Relaxed structures from a DFT study of these cases:
- H2 adsorbed on amorphous Si3N4 with 4.3 NH2 and 4.3 NH per nm², carrying the product of Ru(chd)(CO)3 → Ru(chd)(CO)2* + CO
- the reaction Ru(chd)(CO)2* + H2 → Ru(chd)(CO)2(H2) (which leaves the surface) on amorphous Si3N4 with 4.3 NH2 and 4.3 NH per nm², carrying the product of Ru(chd)(CO)3 → Ru(chd)(CO)2* + CO
- the reaction Ru(chd)(CO)2* + H2 → RuH(CO)2(chd·H)* (and then RuC8H10O2 leaves to the gas) on amorphous Si3N4 with 4.3 NH2 and 4.3 NH per nm², carrying the product of Ru(chd)(CO)3 → Ru(chd)(CO)2* + CO
- the reaction Ru(chd)(CO)2* + H2 → Ru(chd)(CO)(H2)* + CO (with the co-reactant's H-H bond parted) on amorphous Si3N4 with 4.3 NH2 and 4.3 NH per nm², carrying the product of Ru(chd)(CO)3 → Ru(chd)(CO)2* + CO

They can include metastable forms and reference structures, such as a clean host or a free molecule. Learned potentials proposed many of the starting structures, and made any amorphous part.

A slab (8 C, 38 H, 46 N, 2 O, 1 Ru and 31 Si atoms), relaxed in r2SCAN+rVV10 with the first 39 atoms held:
126
Lattice="10.7284 0 0 0.5929 10.8538 0 0 0 30" pbc="T T F"
H 2.188 4.547 6
H 5.754 2.33 6.18
H 10.494 4.26 6.169
H 3.997 7.335 6.398
H 6.981 8.052 6.418
H 3.483 2.948 6.589
H 6.258 10.457 6.727
H 5.228 4.858 6.786
Si 1.007 4.578 6.898
H 1.956 8.568 7.009
H 10.335 1.802 7.178
N 3.734 6.919 7.282
Si 5.192 1.868 7.478
N 3.711 2.662 7.536
N 8.811 6.255 7.483
H 2.967 10.382 7.474
N 5.474 0.144 7.553
H 8.732 0.884 7.606
H 11.187 8.916 7.608
N 0.959 6.191 7.706
Si 7.428 7.49 7.714
N 8.138 0.096 7.828
Si 4.791 5.75 7.882
Si 2.231 7.385 7.867
N 10.335 8.554 8.019
N 1.193 3.546 8.276
Si 10.277 6.88 8.401
N 3.258 10.443 8.433
Si 10.619 2.415 8.501
N 6.178 6.616 8.522
Si 6.696 0.455 8.708
N 6.376 2.136 8.84
Si 2.89 3.427 8.774
Si 9.291 9.658 8.783
Si 8.696 4.95 8.914
N 7.897 8.588 8.904
N 9.094 3.269 8.985
N 3.942 4.813 9.137
N 2.371 7.853 9.543
Si 2.262 0.795 9.616
N 0.538 1.139 9.567
Si 3.488 9.26 9.628
Si 7.501 3.027 9.84
N 9.8 5.965 9.781
N 7.276 4.739 9.895
N 3.076 2.262 9.997
N 4.982 8.627 10.005
Si 6.642 8.913 10.044
Si 6.427 6.2 10.216
N 7.102 10.529 10.344
N 9.644 10.523 10.322
Si 3.925 5.095 10.825
N 3.428 10.559 10.805
Si 10.528 0.265 10.904
Si 1.962 7.064 11.105
N 7.048 7.583 11.095
N 5.014 6.286 11.247
N 2.301 5.341 11.292
Si 10.024 5.744 11.437
N 7.804 2.452 11.459
Si 8.42 10.338 11.516
Si 3.671 2.454 11.614
N 4.652 3.794 11.589
Si 4.702 7.943 11.619
N 0.959 9.672 11.606
N 10.51 4.108 11.789
N 11.103 7.048 11.759
N 3.033 7.987 12.145
N 4.747 1.27 12.232
N 10.512 1.353 12.29
Si 9.445 2.761 12.276
Si 4.389 10.705 12.254
Si 1.426 4.245 12.372
Si 10.629 8.571 12.423
N 8.951 8.861 12.385
Si 6.458 1.775 12.549
H 5.11 4.007 12.472
N 8.725 6.021 12.513
N 2.24 2.718 12.578
Si 7.909 7.506 12.556
N 5.272 9.277 12.581
Si 2.141 9.358 12.828
N 7.393 0.392 12.905
Si 1.328 1.396 13.224
H 8.533 5.303 13.2
N 2.939 10.819 13.298
H 5.657 9.115 13.504
H 7.821 10.676 13.722
N 6.208 2.895 13.811
N 9.059 3.218 13.91
N 0.859 8.81 13.875
N 1.247 4.834 14.001
N 7.027 7.597 14.038
H 0.767 5.725 14.06
H 6.98 3.426 14.184
H 9.811 3.749 14.338
H 6.5 6.792 14.349
H 8.757 2.479 14.533
H 5.458 2.743 14.467
H 2.105 4.905 14.536
H 0.98 8.126 14.608
H 7.496 8.023 14.825
N 1.007 1.78 14.919
H 0.677 2.741 14.997
H 0.291 1.17 15.305
H 9.914 10.341 15.342
O 4.823 0.001 15.362
C 3.955 0.694 15.697
O 4.057 4.474 15.814
H 9.495 10.68 15.861
C 3.511 3.458 15.96
Ru 2.7 1.862 16.458
H 0.396 3.322 17.518
H 0.317 0.834 17.775
C 1.288 2.823 17.891
C 1.21 1.399 18.022
C 2.419 0.74 18.317
C 3.558 1.63 18.408
H 3.076 10.513 18.362
H 4.529 1.149 18.487
H 2.279 4.613 18.52
C 2.092 3.611 18.91
H 4.264 3.554 19.007
C 3.418 2.899 19.226
H 1.5 3.74 19.824
H 3.482 2.658 20.295

A slab (28 H, 46 N and 31 Si atoms), relaxed in r2SCAN+rVV10 with the first 39 atoms held:
105
Lattice="10.7284 0 0 0.5929 10.8538 0 0 0 30" pbc="T T F"
H 2.188 4.547 6
H 5.754 2.33 6.18
H 10.494 4.26 6.169
H 3.997 7.335 6.398
H 6.981 8.052 6.418
H 3.483 2.948 6.589
H 6.258 10.457 6.727
H 5.228 4.858 6.786
Si 1.007 4.578 6.898
H 1.956 8.568 7.009
H 10.335 1.802 7.178
N 3.734 6.919 7.282
Si 5.192 1.868 7.478
N 3.711 2.662 7.536
N 8.811 6.255 7.483
H 2.967 10.382 7.474
N 5.474 0.144 7.553
H 8.732 0.884 7.606
H 11.187 8.916 7.608
N 0.959 6.191 7.706
Si 7.428 7.49 7.714
N 8.138 0.096 7.828
Si 4.791 5.75 7.882
Si 2.231 7.385 7.867
N 10.335 8.554 8.019
N 1.193 3.546 8.276
Si 10.277 6.88 8.401
N 3.258 10.443 8.433
Si 10.619 2.415 8.501
N 6.178 6.616 8.522
Si 6.696 0.455 8.708
N 6.376 2.136 8.84
Si 2.89 3.427 8.774
Si 9.291 9.658 8.783
Si 8.696 4.95 8.914
N 7.897 8.588 8.904
N 9.094 3.269 8.985
N 3.942 4.813 9.137
N 2.371 7.853 9.543
Si 2.262 0.795 9.617
N 0.54 1.137 9.561
Si 3.485 9.262 9.629
Si 7.499 3.027 9.84
N 9.796 5.969 9.783
N 7.277 4.74 9.898
N 3.08 2.261 9.997
N 4.979 8.625 9.997
Si 6.638 8.918 10.039
Si 6.423 6.199 10.214
N 7.103 10.53 10.345
N 9.649 10.522 10.317
Si 3.922 5.09 10.826
N 3.427 10.559 10.808
Si 10.532 0.269 10.904
Si 1.965 7.062 11.102
N 7.032 7.589 11.098
N 5.012 6.282 11.248
N 2.298 5.337 11.284
Si 10.03 5.745 11.439
N 7.796 2.451 11.458
Si 8.428 10.338 11.509
Si 3.655 2.448 11.623
N 4.642 3.787 11.596
Si 4.701 7.943 11.611
N 0.963 9.673 11.608
N 10.509 4.11 11.782
N 11.109 7.045 11.76
N 3.035 7.985 12.143
N 4.739 1.267 12.248
N 10.504 1.354 12.277
Si 9.449 2.755 12.271
Si 4.375 10.703 12.268
Si 1.426 4.236 12.366
Si 10.636 8.57 12.421
N 8.959 8.858 12.37
Si 6.456 1.77 12.544
H 5.112 4.003 12.472
N 8.742 6.035 12.527
Si 7.914 7.511 12.541
N 2.221 2.706 12.575
N 5.263 9.275 12.584
Si 2.141 9.358 12.835
N 7.39 0.384 12.9
H 8.496 5.295 13.173
Si 1.304 1.395 13.276
N 2.941 10.811 13.319
H 5.766 9.122 13.452
H 7.866 10.667 13.725
N 6.217 2.889 13.82
N 9.07 3.212 13.911
N 0.859 8.8 13.875
N 1.289 4.835 13.997
N 7.019 7.628 14.029
H 0.981 5.798 14.068
H 7.031 3.348 14.207
H 6.335 6.899 14.2
H 9.838 3.758 14.293
H 8.899 2.427 14.529
H 5.487 2.7 14.489
H 2.123 4.716 14.559
H 0.97 8.122 14.614
H 7.608 7.704 14.848
N 1.021 1.724 14.926
H 0.622 2.598 15.226
H 0.764 0.954 15.525

A molecule (8 C, 10 H, 2 O and 1 Ru atoms), relaxed in r2SCAN+rVV10:
21
pbc="F F F"
Ru -0.936 0.669 -0.382
C 1.644 -0.251 0.971
C 0.675 -1.419 1.205
C -0.415 -1.441 0.152
C -0.079 -1.182 -1.21
C 0.807 -0.103 -1.431
C 1.215 0.575 -0.224
H 2.664 -0.619 0.807
H 1.689 0.394 1.851
H 1.213 -2.374 1.185
H 0.217 -1.347 2.193
H -1.216 -2.154 0.323
H -0.568 -1.679 -2.04
H 1.064 0.229 -2.429
H 1.767 1.5 -0.36
C -1.327 1.204 1.4
O -1.471 1.497 2.5
C -0.953 2.405 -1.133
O -0.913 3.465 -1.574
H -2.409 0.342 -1.313
H -2.668 0.288 -0.492

A slab (28 H, 46 N and 31 Si atoms), relaxed in r2SCAN+rVV10 with the first 39 atoms held:
105
Lattice="10.7284 0 0 0.5929 10.8538 0 0 0 30" pbc="T T F"
H 2.188 4.547 6
H 5.754 2.33 6.18
H 10.494 4.26 6.169
H 3.997 7.335 6.398
H 6.981 8.052 6.418
H 3.483 2.948 6.589
H 6.258 10.457 6.727
H 5.228 4.858 6.786
Si 1.007 4.578 6.898
H 1.956 8.568 7.009
H 10.335 1.802 7.178
N 3.734 6.919 7.282
Si 5.192 1.868 7.478
N 3.711 2.662 7.536
N 8.811 6.255 7.483
H 2.967 10.382 7.474
N 5.474 0.144 7.553
H 8.732 0.884 7.606
H 11.187 8.916 7.608
N 0.959 6.191 7.706
Si 7.428 7.49 7.714
N 8.138 0.096 7.828
Si 4.791 5.75 7.882
Si 2.231 7.385 7.867
N 10.335 8.554 8.019
N 1.193 3.546 8.276
Si 10.277 6.88 8.401
N 3.258 10.443 8.433
Si 10.619 2.415 8.501
N 6.178 6.616 8.522
Si 6.696 0.455 8.708
N 6.376 2.136 8.84
Si 2.89 3.427 8.774
Si 9.291 9.658 8.783
Si 8.696 4.95 8.914
N 7.897 8.588 8.904
N 9.094 3.269 8.985
N 3.942 4.813 9.137
N 2.371 7.853 9.543
Si 2.262 0.796 9.616
N 0.54 1.135 9.557
Si 3.484 9.262 9.631
Si 7.498 3.028 9.839
N 9.795 5.969 9.782
N 7.276 4.741 9.896
N 3.08 2.261 9.997
N 4.979 8.627 9.999
Si 6.638 8.919 10.039
Si 6.423 6.199 10.214
N 7.104 10.531 10.345
N 9.65 10.516 10.316
Si 3.922 5.09 10.826
N 3.424 10.561 10.811
Si 10.532 0.265 10.9
Si 1.964 7.063 11.103
N 7.032 7.59 11.099
N 5.012 6.282 11.247
N 2.298 5.337 11.283
Si 10.029 5.746 11.437
N 7.794 2.456 11.457
Si 8.428 10.335 11.51
Si 3.652 2.448 11.625
N 4.637 3.788 11.601
Si 4.703 7.944 11.613
N 0.964 9.676 11.615
N 10.51 4.113 11.787
N 11.107 7.047 11.756
N 3.036 7.986 12.144
N 4.739 1.27 12.25
N 10.498 1.358 12.263
Si 9.446 2.758 12.27
Si 4.375 10.705 12.268
Si 1.427 4.235 12.366
Si 10.637 8.569 12.424
N 8.959 8.858 12.375
Si 6.457 1.771 12.543
H 5.113 4.004 12.474
N 8.734 6.03 12.519
Si 7.915 7.511 12.543
N 2.216 2.699 12.577
N 5.261 9.277 12.586
Si 2.142 9.356 12.844
N 7.39 0.384 12.896
H 8.513 5.303 13.188
Si 1.277 1.385 13.265
N 2.942 10.816 13.327
H 5.761 9.119 13.454
H 7.903 10.687 13.738
N 6.229 2.892 13.821
N 9.089 3.189 13.921
N 0.862 8.788 13.874
N 1.304 4.844 13.996
N 7.026 7.626 14.033
H 0.984 5.804 14.057
H 7.059 3.322 14.211
H 6.395 6.861 14.241
H 9.849 3.751 14.295
H 8.97 2.387 14.53
H 5.512 2.691 14.501
H 2.158 4.757 14.533
H 0.965 8.124 14.626
H 7.613 7.784 14.843
N 0.853 1.641 14.908
H 0.701 2.59 15.217
H 1.458 1.155 15.553

A molecule (8 C, 10 H, 2 O and 1 Ru atoms), relaxed in r2SCAN+rVV10:
21
pbc="F F F"
Ru -0.65 1.161 0.28
C 1.647 -0.975 0.116
C 0.544 -1.995 0.383
C -0.801 -1.262 0.432
C -1.144 -0.593 -0.862
C -0.036 0.012 -1.517
C 1.162 0.141 -0.794
H 2.502 -1.469 -0.36
H 2.021 -0.566 1.058
H 0.496 -2.73 -0.423
H 0.726 -2.534 1.313
H -1.631 -1.855 0.812
H -2.082 -0.787 -1.359
H -0.182 0.517 -2.465
H 1.932 0.783 -1.207
C 0.226 2.202 1.587
O 0.775 2.813 2.391
C -1.193 2.68 -0.578
O -1.554 3.638 -1.104
H -2.088 1.31 0.999
H -0.671 -0.491 1.298
